Relaxed point defects in Ca8Cu2O9 (C2/m)

Each is one defect in a periodic cell, named by the atoms that it adds and removes. Nearby atoms may have rearranged, and its site needn't be the most stable one. Unless it was free, the lattice is the bulk crystal's, which may come from another functional.

One O vacancy (Ca40Cu10O44, charge +2), loosely relaxed in r2SCAN:
94
Lattice="5.6617 -8.5352 -0.0299 5.6617 8.5352 -0.0299 -1.9739 0 13.481" pbc="T T T"
O 5.662 -5.123 -0.023
O 5.66 -1.706 -0.026
O 0.009 0.001 0.009
O 5.661 1.707 -0.027
O 5.663 5.123 -0.023
Ca 7.218 -3.412 0.678
Ca 1.547 -1.718 0.694
Ca 7.224 0 0.678
Ca 1.548 1.719 0.695
Ca 7.219 3.413 0.678
O 3.105 -3.41 1.436
O 8.774 -1.708 1.406
O 3.1 0 1.443
O 8.775 1.708 1.406
O 3.105 3.411 1.436
Ca 4.649 -5.113 2.097
Ca 4.671 -1.714 2.104
Ca 10.315 0 2.079
Ca 4.671 1.715 2.104
Ca 4.649 5.114 2.097
O 6.187 -3.416 2.835
O 6.197 0 2.832
O 6.187 3.417 2.835
O 6.197 -6.863 2.899
O 6.197 6.863 2.898
Ca 2.133 0.001 3.495
Ca 2.085 -3.417 3.601
Ca 7.738 -1.706 3.559
Ca 7.738 1.707 3.559
Ca 2.085 3.418 3.6
O 3.638 -5.123 4.291
O 3.608 -1.685 4.295
O 9.365 0.001 4.292
O 3.609 1.686 4.294
O 3.638 5.124 4.291
Ca 5.167 -6.734 4.957
Ca 5.266 -3.409 4.973
Ca 5.271 0.001 4.973
Ca 5.266 3.41 4.973
Ca 5.167 6.735 4.956
O 6.646 -5.156 5.547
O 6.662 -1.713 5.537
O 6.662 1.714 5.537
O 6.645 5.158 5.547
Cu 2.926 -1.637 6.03
Cu 8.689 0.001 6.046
Cu 2.926 1.638 6.029
Cu 2.964 -5.109 6.068
Cu 2.965 5.11 6.068
Cu 6.353 -1.723 7.344
Cu 6.354 1.723 7.343
Cu 6.335 -5.102 7.354
Cu 6.334 5.102 7.354
Cu 1.307 0 7.571
O 2.613 -1.607 7.821
O 8.37 0 7.835
O 2.613 1.608 7.82
O 2.683 -5.108 7.874
O 2.682 5.108 7.874
Ca 4.109 -6.829 8.446
Ca 4.063 -3.402 8.448
Ca 4.063 3.402 8.448
Ca 4.108 6.828 8.447
Ca 4.157 0 8.486
O 5.698 -5.102 9.128
O 5.696 -1.708 9.118
O 0.051 0 9.119
O 5.697 1.709 9.118
O 5.698 5.102 9.128
Ca 7.25 -3.406 9.811
Ca 7.275 0 9.807
Ca 7.25 3.406 9.811
Ca 1.575 -1.724 9.886
Ca 1.576 1.724 9.885
O 3.161 -6.826 10.586
O 3.147 -3.4 10.578
O 3.154 0 10.587
O 3.148 3.4 10.579
O 3.16 6.826 10.587
Ca 4.685 -5.11 11.3
Ca 4.696 -1.706 11.311
Ca -0.976 -0.001 11.324
Ca 4.697 1.706 11.311
Ca 4.685 5.111 11.3
O 6.244 -3.411 11.994
O 0.579 -1.709 12.027
O 6.247 0 11.987
O 0.578 1.709 12.026
O 6.244 3.412 11.994
Ca 2.132 -3.419 12.733
Ca 7.795 -1.703 12.697
Ca 2.137 0.001 12.739
Ca 7.794 1.703 12.696
Ca 2.131 3.419 12.733

One O vacancy (Ca40Cu10O44, charge +1, atomic moments summing to 0.5 μB), loosely relaxed in r2SCAN:
94
Lattice="5.6617 -8.5352 -0.0299 5.6617 8.5352 -0.0299 -1.9739 0 13.481" pbc="T T T"
O 5.666 -5.125 -0.02
O 5.66 -1.706 -0.026
O 0.002 0 0.013
O 5.661 1.706 -0.026
O 5.666 5.126 -0.021
Ca 7.216 -3.412 0.683
Ca 1.55 -1.71 0.706
Ca 7.219 0 0.683
Ca 1.55 1.71 0.706
Ca 7.216 3.412 0.683
O 3.101 -3.413 1.435
O 8.771 -1.707 1.403
O 3.101 0 1.443
O 8.771 1.708 1.403
O 3.101 3.414 1.435
Ca 4.648 -5.117 2.112
Ca 4.661 -1.713 2.112
Ca 10.309 0 2.09
Ca 4.661 1.714 2.112
Ca 4.648 5.118 2.112
O 6.181 -3.414 2.838
O 6.188 0 2.836
O 6.181 3.415 2.838
O 6.193 -6.857 2.891
O 6.193 6.858 2.891
Ca 2.12 0.001 3.534
Ca 2.084 -3.419 3.611
Ca 7.743 -1.704 3.573
Ca 7.743 1.705 3.573
Ca 2.084 3.42 3.611
O 3.632 -5.127 4.293
O 3.604 -1.688 4.295
O 9.336 0.001 4.277
O 3.604 1.688 4.294
O 3.632 5.128 4.293
Ca 5.196 -6.766 4.989
Ca 5.243 -3.405 4.982
Ca 5.256 0 4.983
Ca 5.243 3.406 4.982
Ca 5.196 6.767 4.988
O 6.639 -5.127 5.542
O 6.646 -1.711 5.538
O 6.645 1.711 5.538
O 6.639 5.129 5.542
Cu 2.905 -1.609 6.045
Cu 8.672 0 6.044
Cu 2.905 1.609 6.044
Cu 2.972 -5.124 6.071
Cu 2.972 5.124 6.071
Cu 6.355 -1.717 7.348
Cu 1.164 0 7.313
Cu 6.355 1.717 7.348
Cu 6.344 -5.094 7.352
Cu 6.344 5.095 7.352
O 8.365 0 7.843
O 2.702 -5.125 7.878
O 2.646 -1.63 7.855
O 2.646 1.63 7.854
O 2.702 5.125 7.878
Ca 4.135 -6.845 8.428
Ca 4.071 -3.403 8.44
Ca 4.071 3.403 8.44
Ca 4.135 6.845 8.429
Ca 4.135 0 8.473
O 5.713 -5.105 9.13
O 5.707 -1.709 9.125
O 0.077 0 9.136
O 5.707 1.709 9.124
O 5.712 5.105 9.13
Ca 7.262 -3.405 9.808
Ca 7.272 0 9.806
Ca 7.262 3.405 9.808
Ca 1.576 -1.696 9.854
Ca 1.576 1.696 9.854
O 3.17 -6.832 10.585
O 3.156 -3.404 10.58
O 3.165 0 10.594
O 3.156 3.404 10.58
O 3.17 6.832 10.585
Ca 4.691 -5.116 11.292
Ca 4.699 -1.708 11.304
Ca -0.962 0 11.325
Ca 4.699 1.708 11.304
Ca 4.691 5.117 11.292
O 6.246 -3.413 11.996
O 0.583 -1.711 12.033
O 6.249 0 11.993
O 0.583 1.712 12.033
O 6.246 3.413 11.996
Ca 2.135 -3.418 12.728
Ca 7.798 -1.706 12.695
Ca 2.135 0.001 12.732
Ca 7.798 1.707 12.695
Ca 2.135 3.418 12.728

One Ca vacancy (Ca39Cu10O45, charge -2), loosely relaxed in r2SCAN:
94
Lattice="5.6617 -8.5352 -0.0299 5.6617 8.5352 -0.0299 -1.9739 0 13.481" pbc="T T T"
Ca 7.217 -3.322 0.686
Ca 1.555 -1.721 0.721
Ca 1.554 1.721 0.719
Ca 7.216 3.32 0.688
O 3.088 -3.41 1.435
O 8.89 -1.838 1.445
O 3.108 0 1.426
O 8.889 1.836 1.443
O 3.087 3.409 1.437
Ca 10.243 0 2.043
Ca 4.679 -5.093 2.111
Ca 4.714 -1.66 2.08
Ca 4.714 1.66 2.08
Ca 4.681 5.09 2.11
O 6.216 -6.825 2.833
O 6.208 -3.387 2.828
O 6.208 3.386 2.828
O 6.215 6.824 2.834
O 6.105 0 2.972
Ca 7.729 -1.657 3.496
Ca 7.73 1.656 3.496
Ca 2.108 -3.423 3.597
Ca 2.094 -0.001 3.601
Ca 2.108 3.422 3.598
O 9.295 -0.001 4.226
O 3.642 -5.117 4.292
O 3.631 -1.719 4.299
O 3.631 1.718 4.299
O 3.643 5.116 4.291
Ca 5.248 -6.828 4.944
Ca 5.248 6.827 4.944
Ca 5.267 -3.403 4.961
Ca 5.257 -0.001 5.019
Ca 5.267 3.402 4.961
O 6.647 -5.126 5.539
O 6.683 -1.723 5.544
O 6.683 1.722 5.543
O 6.647 5.125 5.538
O 0.977 0 5.568
Cu 8.663 0 6.009
Cu 2.996 -5.126 6.066
Cu 2.996 -1.724 6.078
Cu 2.996 1.724 6.077
Cu 2.996 5.125 6.065
Cu 6.352 -1.735 7.346
Cu 6.352 1.735 7.345
Cu 6.36 -5.115 7.353
Cu 0.694 -0.001 7.38
Cu 6.36 5.114 7.352
O 8.407 -0.001 7.823
O 2.698 -5.126 7.882
O 2.7 -1.704 7.892
O 2.7 1.702 7.891
O 2.698 5.125 7.882
Ca 4.109 -6.824 8.445
Ca 4.108 6.822 8.446
Ca 4.09 -3.413 8.465
Ca 4.1 -0.001 8.471
Ca 4.09 3.412 8.467
O 5.723 -5.118 9.139
O 5.71 -1.716 9.121
O 5.71 1.714 9.12
O 5.724 5.117 9.139
O 0.066 -0.001 9.17
Ca 7.257 -3.398 9.822
Ca 7.273 0 9.779
Ca 7.256 3.396 9.822
Ca 1.607 -1.712 9.87
Ca 1.606 1.711 9.868
O 3.172 -6.818 10.581
O 3.144 -3.429 10.583
O 3.159 0 10.605
O 3.144 3.426 10.585
O 3.171 6.817 10.583
Ca 4.679 -5.116 11.324
Ca -0.971 0 11.346
Ca 4.679 5.114 11.322
Ca 4.701 -1.659 11.392
Ca 4.703 1.657 11.391
O 6.315 -0.001 11.832
O 6.228 -3.383 11.986
O 0.56 -1.709 12.015
O 0.562 1.707 12.014
O 6.228 3.382 11.988
Ca 2.108 -3.444 12.744
Ca 7.736 -1.656 12.741
Ca 7.738 1.654 12.739
Ca 2.107 3.443 12.746
Ca 2.197 -0.002 12.778
O 3.7 -5.128 13.441
O 3.559 -1.834 13.397
O 9.345 -0.001 13.418
O 3.559 1.833 13.395
O 3.702 5.128 13.44

One Cu vacancy (Ca40Cu9O45, charge -1), loosely relaxed in r2SCAN:
94
Lattice="5.6617 -8.5352 -0.0299 5.6617 8.5352 -0.0299 -1.9739 0 13.481" pbc="T T T"
O 5.662 -5.117 -0.031
O 5.659 -1.706 -0.027
O 5.659 1.706 -0.028
O 5.663 5.117 -0.031
Ca 7.218 -3.407 0.697
Ca 1.559 -1.71 0.709
Ca 7.225 0 0.697
Ca 1.559 1.71 0.709
Ca 7.218 3.408 0.697
O 3.106 -3.411 1.421
O 8.76 -1.722 1.376
O 3.105 0 1.423
O 8.76 1.723 1.375
O 3.106 3.411 1.421
Ca 4.645 -5.124 2.12
Ca 4.661 -1.706 2.135
Ca 10.325 0 2.052
Ca 4.661 1.706 2.134
Ca 4.645 5.124 2.12
O 6.201 -6.816 2.807
O 6.176 -3.418 2.82
O 6.186 0 2.832
O 6.177 3.418 2.821
O 6.201 6.816 2.806
Ca 2.067 -3.415 3.614
Ca 7.786 -1.647 3.645
Ca 2.079 0 3.616
Ca 7.787 1.647 3.643
Ca 2.067 3.416 3.614
O 9.386 -0.001 4.094
O 3.609 -5.119 4.28
O 3.619 -1.706 4.278
O 3.619 1.707 4.278
O 3.61 5.119 4.28
Ca 5.185 -6.871 4.948
Ca 5.186 6.871 4.949
Ca 5.246 -3.428 4.98
Ca 5.272 0 5.005
Ca 5.247 3.428 4.982
O 6.615 -5.163 5.536
O 6.607 -1.748 5.535
O 6.607 1.747 5.532
O 6.616 5.163 5.537
O 0.953 0 5.568
Cu 2.966 -5.087 6.062
Cu 2.989 -1.714 6.065
Cu 2.989 1.714 6.064
Cu 2.969 5.085 6.062
Cu 6.336 -5.159 7.35
Cu 6.416 -1.646 7.359
Cu 0.691 -0.001 7.378
Cu 6.422 1.64 7.357
Cu 6.338 5.161 7.351
O 2.704 -5.097 7.875
O 2.719 -1.699 7.88
O 8.356 0.003 7.926
O 2.718 1.701 7.879
O 2.706 5.094 7.875
Ca 4.039 -6.867 8.408
Ca 4.124 -3.406 8.434
Ca 4.123 0.001 8.439
Ca 4.127 3.406 8.434
Ca 4.037 6.868 8.407
O 5.723 -5.125 9.141
O 5.724 5.125 9.142
O 5.727 -1.704 9.153
O 0.069 0 9.162
O 5.728 1.703 9.152
Ca 7.269 -3.417 9.796
Ca 1.603 -1.706 9.827
Ca 7.269 0 9.815
Ca 1.602 1.707 9.827
Ca 7.268 3.416 9.796
O 3.171 -6.8 10.615
O 3.17 -3.409 10.594
O 3.172 0.001 10.596
O 3.171 3.408 10.594
O 3.17 6.801 10.615
Ca 4.701 -5.119 11.293
Ca 4.701 -1.709 11.302
Ca -0.966 0 11.308
Ca 4.703 1.708 11.302
Ca 4.7 5.121 11.293
O 6.252 -3.417 11.991
O 0.594 -1.707 12.019
O 6.24 -0.001 12.018
O 0.594 1.707 12.019
O 6.251 3.418 11.991
Ca 2.139 -3.413 12.731
Ca 7.797 -1.712 12.702
Ca 2.139 0 12.731
Ca 7.796 1.711 12.701
Ca 2.138 3.414 12.731
O -1.953 0 13.442

One interstitial O atom (Ca40Cu10O46, charge -2), loosely relaxed in r2SCAN:
96
Lattice="5.6617 -8.5352 -0.0299 5.6617 8.5352 -0.0299 -1.9739 0 13.481" pbc="T T T"
Ca 7.217 -3.405 0.696
Ca 1.559 -1.689 0.697
Ca 7.217 0.024 0.683
Ca 1.555 1.703 0.715
Ca 7.22 3.415 0.669
O 3.129 -3.404 1.369
O 8.756 -1.673 1.372
O 3.106 0.016 1.426
O 8.769 1.71 1.392
O 3.096 3.399 1.404
Ca 4.669 -5.128 2.111
Ca 4.669 -1.681 2.111
Ca 10.321 -0.012 2.125
Ca 4.666 5.132 2.105
Ca 4.66 1.737 2.157
O 6.188 -6.835 2.817
O 6.176 -3.405 2.809
O 6.19 0.025 2.817
O 6.212 3.438 2.8
O 6.213 6.824 2.799
Ca 2.146 -3.405 3.518
Ca 7.768 -1.703 3.583
Ca 2.077 -0.007 3.634
Ca 7.739 1.733 3.601
Ca 2.106 3.428 3.617
O 3.61 5.129 4.096
O 3.672 -5.133 4.228
O 3.672 -1.679 4.23
O 9.285 0.008 4.248
O 3.622 1.715 4.28
Ca 5.241 -6.831 4.998
Ca 5.257 -3.407 4.973
Ca 5.243 0.019 4.998
Ca 5.3 3.582 5.092
Ca 5.299 6.683 5.086
O 6.628 -5.134 5.538
O 6.633 -1.682 5.536
O 6.615 1.757 5.54
O 7.075 5.125 5.507
O 0.954 -0.033 5.571
Cu 2.731 5.138 5.936
Cu 2.946 -5.054 6.019
Cu 2.953 -1.77 6.021
Cu 8.669 -0.014 6.032
Cu 3.007 1.738 6.063
O 4.676 5.14 6.707
Cu 6.403 -5.051 7.39
Cu 6.398 -1.77 7.385
Cu 0.681 -0.014 7.383
Cu 6.344 1.738 7.352
Cu 6.621 5.14 7.479
O 8.396 -0.033 7.843
O 2.724 -5.136 7.872
O 2.719 -1.683 7.872
O 2.735 1.758 7.874
O 2.275 5.125 7.905
Ca 4.051 3.581 8.322
Ca 4.052 6.683 8.327
Ca 4.11 -6.832 8.416
Ca 4.093 -3.407 8.438
Ca 4.107 0.018 8.416
O 5.729 1.714 9.136
O 5.679 -5.132 9.183
O 5.68 -1.68 9.179
O 0.066 0.007 9.167
O 5.741 5.129 9.319
Ca 1.585 -1.704 9.827
Ca 7.274 -0.009 9.781
Ca 1.611 1.733 9.813
Ca 7.246 3.428 9.795
Ca 7.205 -3.404 9.895
O 3.162 -6.835 10.596
O 3.176 -3.405 10.605
O 3.161 0.024 10.598
O 3.14 3.438 10.613
O 3.14 6.823 10.614
Ca 4.682 -5.13 11.304
Ca 4.684 -1.681 11.3
Ca -0.972 -0.012 11.29
Ca 4.69 1.737 11.257
Ca 4.686 5.132 11.312
O 6.221 -3.404 12.045
O 0.597 -1.672 12.039
O 6.245 0.016 11.99
O 0.583 1.709 12.022
O 6.257 3.397 12.009
Ca 2.133 -3.405 12.718
Ca 7.794 -1.689 12.714
Ca 2.134 0.024 12.733
Ca 7.797 1.702 12.699
Ca 2.131 3.415 12.744
O 3.688 -8.533 13.448
O 3.688 -5.122 13.448
O 3.689 -1.687 13.446
O 3.689 1.725 13.447
O 3.688 5.13 13.449

One interstitial O atom (Ca40Cu10O46, charge -1, atomic moments summing to 1 μB), loosely relaxed in r2SCAN:
96
Lattice="5.6617 -8.5352 -0.0299 5.6617 8.5352 -0.0299 -1.9739 0 13.481" pbc="T T T"
Ca 7.214 -3.405 0.689
Ca 1.554 -1.692 0.706
Ca 7.219 0.02 0.682
Ca 1.558 1.704 0.714
Ca 7.218 3.417 0.676
O 3.127 -3.403 1.386
O 8.766 -1.684 1.379
O 3.109 0.013 1.429
O 8.769 1.71 1.398
O 3.104 3.409 1.41
Ca 4.669 -5.128 2.111
Ca 4.672 -1.682 2.114
Ca 10.328 -0.006 2.12
Ca 4.664 5.13 2.115
Ca 4.665 1.73 2.151
O 6.198 -6.83 2.829
O 6.182 -3.407 2.814
O 6.2 0.022 2.829
O 6.209 3.439 2.821
O 6.208 6.821 2.822
Ca 2.142 -3.405 3.536
Ca 7.766 -1.694 3.562
Ca 2.092 -0.003 3.632
Ca 7.755 1.729 3.6
Ca 2.107 3.419 3.594
O 3.592 5.132 4.164
O 3.676 -5.129 4.251
O 3.677 -1.681 4.254
O 9.304 0.004 4.259
O 3.644 1.721 4.29
Ca 5.266 -6.816 5.002
Ca 5.248 -3.407 4.966
Ca 5.268 0.005 5.002
Ca 5.296 3.542 5.059
Ca 5.296 6.721 5.058
O 6.677 -5.085 5.536
O 6.678 -1.73 5.535
O 6.635 1.749 5.545
O 7.029 5.132 5.532
O 0.971 -0.022 5.576
Cu 2.966 -5.061 6.034
Cu 2.971 -1.752 6.038
Cu 8.675 0 6.034
Cu 2.778 5.136 6.001
Cu 3.013 1.726 6.064
O 4.675 5.131 6.707
Cu 6.385 -5.061 7.374
Cu 6.38 -1.754 7.371
Cu 0.675 0 7.382
Cu 6.339 1.727 7.352
Cu 6.572 5.137 7.411
O 8.378 -0.023 7.84
O 2.675 -5.086 7.873
O 2.674 -1.732 7.875
O 2.717 1.748 7.87
O 2.322 5.131 7.881
Ca 4.084 -6.817 8.412
Ca 4.103 -3.408 8.445
Ca 4.084 0.004 8.41
Ca 4.055 3.541 8.355
Ca 4.055 6.72 8.357
O 5.707 1.72 9.125
O 5.675 -5.13 9.159
O 5.675 -1.682 9.157
O 0.046 0.004 9.156
O 5.76 5.131 9.249
Ca 7.258 -0.004 9.783
Ca 1.596 1.729 9.815
Ca 7.246 3.418 9.817
Ca 7.209 -3.406 9.877
Ca 1.585 -1.694 9.85
O 3.153 -6.83 10.585
O 3.169 -3.407 10.598
O 3.153 0.021 10.584
O 3.143 3.438 10.593
O 3.142 6.82 10.594
Ca 4.683 -5.128 11.301
Ca 4.68 -1.684 11.299
Ca -0.976 -0.007 11.294
Ca 4.686 1.73 11.264
Ca 4.688 5.13 11.299
O 6.224 -3.404 12.027
O 0.586 -1.684 12.035
O 6.243 0.012 11.985
O 0.581 1.71 12.017
O 6.248 3.409 12.003
Ca 2.138 -3.405 12.724
Ca 7.797 -1.692 12.708
Ca 2.132 0.02 12.731
Ca 7.792 1.704 12.701
Ca 2.133 3.417 12.737
O 3.688 -8.531 13.447
O 3.689 -5.123 13.447
O 3.688 -1.689 13.447
O 3.689 1.722 13.447
O 3.689 5.129 13.448

One interstitial Ca atom (Ca41Cu10O45, charge +2), loosely relaxed in r2SCAN:
96
Lattice="5.6617 -8.5352 -0.0299 5.6617 8.5352 -0.0299 -1.9739 0 13.481" pbc="T T T"
O 0.028 0 0.004
O 5.693 5.124 -0.026
Ca 7.226 -3.426 0.633
Ca 7.228 0.013 0.633
Ca 1.589 -1.704 0.708
Ca 1.575 1.714 0.721
Ca 7.236 3.412 0.69
O 8.771 -1.705 1.327
O 3.136 -3.427 1.418
O 3.136 0.017 1.418
O 8.78 1.691 1.393
O 3.114 3.435 1.427
Ca 4.675 -5.144 2.087
Ca 4.649 -1.704 2.07
Ca 10.328 -0.013 2.06
Ca 4.672 1.737 2.086
Ca 4.668 5.137 2.092
O 6.194 -6.831 2.833
O 6.191 -3.42 2.806
O 6.187 0.014 2.802
O 6.197 3.419 2.834
O 6.266 6.834 2.785
Ca 7.715 -1.698 3.361
Ca 7.764 1.679 3.531
Ca 2.126 -3.451 3.569
Ca 2.129 0.045 3.57
Ca 2.101 3.45 3.571
O 3.637 -5.158 4.282
O 3.629 -1.703 4.271
O 9.312 -0.135 4.285
O 3.64 1.751 4.282
O 3.658 5.263 4.299
Ca 5.487 6.831 4.845
Ca 5.183 -6.932 4.938
Ca 5.177 -3.432 4.892
Ca 5.182 0.025 4.893
Ca 5.188 3.521 4.943
O 6.521 -1.706 5.502
O 6.574 1.767 5.541
O 6.716 5.091 5.546
O 6.556 -5.179 5.553
O 1.053 0.036 5.574
Cu 3.051 -5.15 6.084
Cu 3.013 -1.71 6.067
Ca 8.633 -1.737 6.059
Cu 3.051 1.733 6.081
Cu 7.979 0.862 6.402
Cu 2.288 4.22 6.489
Cu 6.113 -1.713 7.288
Cu 6.074 -5.279 7.358
Cu 0.789 0.033 7.394
Cu 6.132 1.852 7.356
Cu 6.457 5.08 7.368
O 8.732 -0.172 7.724
O 3.073 5.262 7.773
O 2.733 -5.172 7.89
O 2.701 -1.71 7.876
O 2.745 1.752 7.888
Ca 4.159 -6.87 8.53
Ca 4.058 -3.432 8.472
Ca 4.066 0.013 8.467
Ca 4.182 3.436 8.534
Ca 4.401 6.822 8.694
O 5.722 -1.714 9.081
O 5.715 1.704 9.149
O 5.696 -5.132 9.154
O 0.176 0.034 9.208
O 5.844 5.082 9.183
Ca 7.313 -0.026 9.749
Ca 7.317 -3.402 9.752
Ca 1.686 -1.707 9.902
Ca 1.643 1.728 9.876
Ca 7.307 3.387 9.855
O 3.181 -6.873 10.586
O 3.2 -3.424 10.602
O 3.201 0.009 10.6
O 3.185 3.447 10.586
O 3.203 6.827 10.595
Ca 4.728 -5.119 11.318
Ca 4.742 -1.709 11.295
Ca 4.732 1.7 11.317
Ca -0.915 0.023 11.397
Ca 4.745 5.097 11.366
O 6.284 -3.413 11.939
O 6.285 -0.006 11.939
O 0.612 -1.707 12.025
O 0.615 1.723 12.038
O 6.275 3.399 12.009
Ca 2.165 -3.423 12.735
Ca 7.827 -1.708 12.673
Ca 2.162 0.012 12.734
Ca 7.821 1.688 12.694
Ca 2.162 3.433 12.726
O 3.711 -5.131 13.439
O 3.716 -1.705 13.431
O 3.712 1.717 13.438

One interstitial Cu atom (Ca40Cu11O45, charge +1), loosely relaxed in r2SCAN:
96
Lattice="5.6617 -8.5352 -0.0299 5.6617 8.5352 -0.0299 -1.9739 0 13.481" pbc="T T T"
Ca 7.238 -3.404 0.672
Ca 1.574 -1.708 0.717
Ca 7.236 -0.012 0.674
Ca 1.575 1.707 0.703
Ca 7.235 3.414 0.674
O 3.123 -3.417 1.429
O 8.775 -1.707 1.41
O 3.123 0.002 1.429
O 8.785 1.704 1.367
O 3.123 3.414 1.398
Ca 4.668 -5.13 2.094
Ca 4.672 -1.707 2.107
Ca 10.345 -0.002 2.075
Ca 4.671 1.713 2.093
Ca 4.681 5.122 2.101
O 6.226 -6.817 2.804
O 6.212 -3.411 2.815
O 6.212 -0.006 2.818
O 6.226 3.404 2.805
O 6.205 6.825 2.824
Ca 7.777 1.707 3.525
Ca 2.099 -3.408 3.605
Ca 7.757 -1.708 3.6
Ca 2.097 -0.01 3.606
Ca 2.117 3.413 3.554
O 9.341 0.057 4.196
O 3.679 5.064 4.224
O 3.65 -5.142 4.275
O 3.64 -1.709 4.28
O 3.651 1.725 4.273
Ca 5.339 -6.805 4.942
Ca 5.217 -3.473 4.919
Ca 5.216 0.057 4.921
Ca 5.336 3.391 4.942
Ca 5.256 6.827 4.988
O 6.731 -5.078 5.547
O 6.728 1.663 5.546
O 6.67 5.122 5.54
O 6.459 -1.709 5.572
O 1.006 -0.003 5.569
Cu 8.751 0.31 5.963
Cu 3.077 4.81 5.988
Cu 3.008 -5.22 6.062
Cu 3.035 -1.712 6.075
Cu 3.01 1.808 6.06
Cu 8.007 -1.707 6.819
Cu 5.799 -1.713 7.299
Cu 6.367 1.699 7.349
Cu 6.374 -5.11 7.352
Cu 0.763 0.023 7.387
Cu 6.425 5.092 7.359
O 8.526 -0.025 7.793
O 2.862 5.143 7.822
O 2.681 -5.203 7.873
O 2.681 -1.71 7.878
O 2.683 1.787 7.872
Ca 4.169 -6.823 8.474
Ca 4.01 -3.478 8.474
Ca 4.011 0.059 8.469
Ca 4.168 3.407 8.474
Ca 4.324 6.826 8.565
O 5.731 -5.095 9.127
O 5.604 -1.709 9.129
O 5.732 1.678 9.126
O 0.133 0.023 9.19
O 5.793 5.095 9.162
Ca 7.285 -3.39 9.762
Ca 7.285 -0.027 9.762
Ca 7.281 3.377 9.836
Ca 1.649 -1.708 9.886
Ca 1.62 1.742 9.864
O 3.184 -6.852 10.582
O 3.161 -3.437 10.614
O 3.162 0.02 10.612
O 3.184 3.438 10.583
O 3.186 6.825 10.576
Ca 4.716 -5.112 11.317
Ca 4.705 -1.709 11.307
Ca 4.716 1.698 11.314
Ca 4.726 5.109 11.327
Ca -0.939 0.009 11.355
O 6.275 -3.404 11.958
O 0.601 -1.706 12.029
O 6.271 -0.011 11.958
O 0.599 1.719 12.02
O 6.262 3.399 11.992
Ca 2.148 -3.419 12.745
Ca 7.813 -1.705 12.694
Ca 2.149 0.007 12.745
Ca 7.815 1.691 12.694
Ca 2.153 3.424 12.726
O 3.706 -5.121 13.444
O 3.702 -1.708 13.444
O 3.709 1.706 13.443
O 3.708 5.125 13.439
O -1.952 -0.005 13.471

O in place of one Ca atom (Ca39Cu10O46, charge -2), loosely relaxed in r2SCAN:
95
Lattice="5.6617 -8.5352 -0.0299 5.6617 8.5352 -0.0299 -1.9739 0 13.481" pbc="T T T"
Ca 7.214 -0.001 0.614
Ca 7.191 -3.392 0.668
Ca 1.545 -1.71 0.728
Ca 1.546 1.708 0.726
Ca 7.192 3.392 0.663
O 8.755 -1.705 1.339
O 8.755 1.706 1.338
O 3.065 -3.427 1.384
O 3.084 0 1.42
O 3.064 3.425 1.387
Ca 4.611 -5.12 2.095
Ca 10.293 0 2.067
Ca 4.61 5.121 2.095
Ca 4.644 -1.663 2.178
Ca 4.646 1.661 2.177
O 6.237 -0.002 2.639
O 6.147 -6.826 2.789
O 6.143 -3.39 2.782
O 6.142 3.392 2.775
O 6.145 6.826 2.794
Ca 2.029 -3.466 3.596
Ca 7.656 -1.645 3.576
Ca 7.651 1.647 3.577
Ca 2.027 3.463 3.597
Ca 2.159 0.002 3.688
O 3.617 -5.139 4.209
O 3.509 -1.841 4.213
O 9.241 0.002 4.215
O 3.512 1.843 4.213
O 3.619 5.135 4.209
Ca 5.199 -6.821 4.931
Ca 5.186 -3.37 4.948
Ca 5.19 3.375 4.939
Ca 5.194 6.822 4.938
O 6.552 -5.128 5.516
O 6.553 5.131 5.516
O 6.918 -2.076 5.604
O 0.915 0.001 5.551
O 6.914 2.079 5.611
Cu 2.927 -5.169 6.009
Cu 2.971 -1.801 6.01
Cu 8.693 0 6.036
Cu 2.976 1.798 6.011
Cu 2.928 5.17 6.007
O 5.982 -0.01 7.213
Cu 6.361 -5.112 7.338
Cu 6.469 -1.794 7.346
Cu 6.435 1.785 7.339
Cu 6.364 5.114 7.339
Cu 0.69 0.001 7.365
O 2.688 -1.766 7.833
O 2.69 1.762 7.832
O 2.673 -5.159 7.877
O 8.626 -0.001 7.863
O 2.654 5.17 7.874
Ca 4.054 -0.004 8.28
Ca 4.16 -6.796 8.443
Ca 4.084 -3.455 8.398
Ca 4.074 3.459 8.401
Ca 4.164 6.796 8.443
O 5.743 -5.128 9.141
O 5.718 -1.849 9.129
O 5.706 1.843 9.127
O 5.743 5.123 9.143
O 0.117 -0.001 9.176
Ca 7.192 -0.001 9.593
Ca 7.272 -3.437 9.828
Ca 1.631 -1.703 9.821
Ca 1.63 1.704 9.818
Ca 7.276 3.427 9.818
O 3.172 -6.821 10.574
O 3.165 -3.421 10.578
O 3.164 0.001 10.571
O 3.164 3.419 10.583
O 3.171 6.813 10.573
Ca 4.695 -1.705 11.246
Ca 4.695 1.705 11.245
Ca 4.701 -5.123 11.295
Ca -0.981 -0.005 11.301
Ca 4.703 5.121 11.3
O 6.254 0.001 11.894
O 6.242 -3.418 11.986
O 0.582 -1.704 12.01
O 0.579 1.699 12.007
O 6.246 3.414 11.98
Ca 2.132 -3.403 12.739
Ca 7.788 -1.695 12.663
Ca 2.135 -0.002 12.73
Ca 7.791 1.694 12.664
Ca 2.127 3.4 12.742
O 3.679 -5.122 13.419
O 3.672 -1.712 13.398
O 9.345 -0.001 13.391
O 3.672 1.711 13.395
O 3.676 5.12 13.421
